Relaxed crystal structures

Th2AlC2 (I4/mmm), relaxed in r2SCAN:
{"group": "I4/mmm", "cell": {"a": 3.82, "c": 12.786}, "sites": [["Th", "4e", 0, 0, 0.3506], ["Al", "2a", 0, 0, 0], ["C", "4e", 0, 0, 0.1604]]}

Th3OsC3 (Cmcm), relaxed in r2SCAN:
{"group": "Cmcm", "cell": {"a": 8.939, "b": 10.69, "c": 5.342}, "sites": [["Th", "4c", 0, 0.1102, 0.25], ["Th", "8g", 0.2077, 0.3778, 0.25], ["Os", "4c", 0, 0.6944, 0.25], ["C", "4c", 0, 0.879, 0.25], ["C", "8g", 0.2125, 0.6306, 0.25]]}

Th3OsC3 (P4/mmm), relaxed in r2SCAN:
{"group": "P4/mmm", "cell": {"a": 3.804, "c": 9.093}, "sites": [["Os", "1a", 0, 0, 0], ["C", "2g", 0, 0, 0.2162], ["Th", "1b", 0, 0, 0.5], ["Th", "2h", 0.5, 0.5, 0.2041], ["C", "1d", 0.5, 0.5, 0.5]]}

Th8C7 (Fm-3m), relaxed in r2SCAN:
{"group": "Fm-3m", "cell": {"a": 10.696}, "sites": [["Th", "24e", 0.2538, 0, 0], ["Th", "8c", 0.25, 0.25, 0.25], ["C", "4b", 0.5, 0.5, 0.5], ["C", "24d", 0, 0.25, 0.25]]}
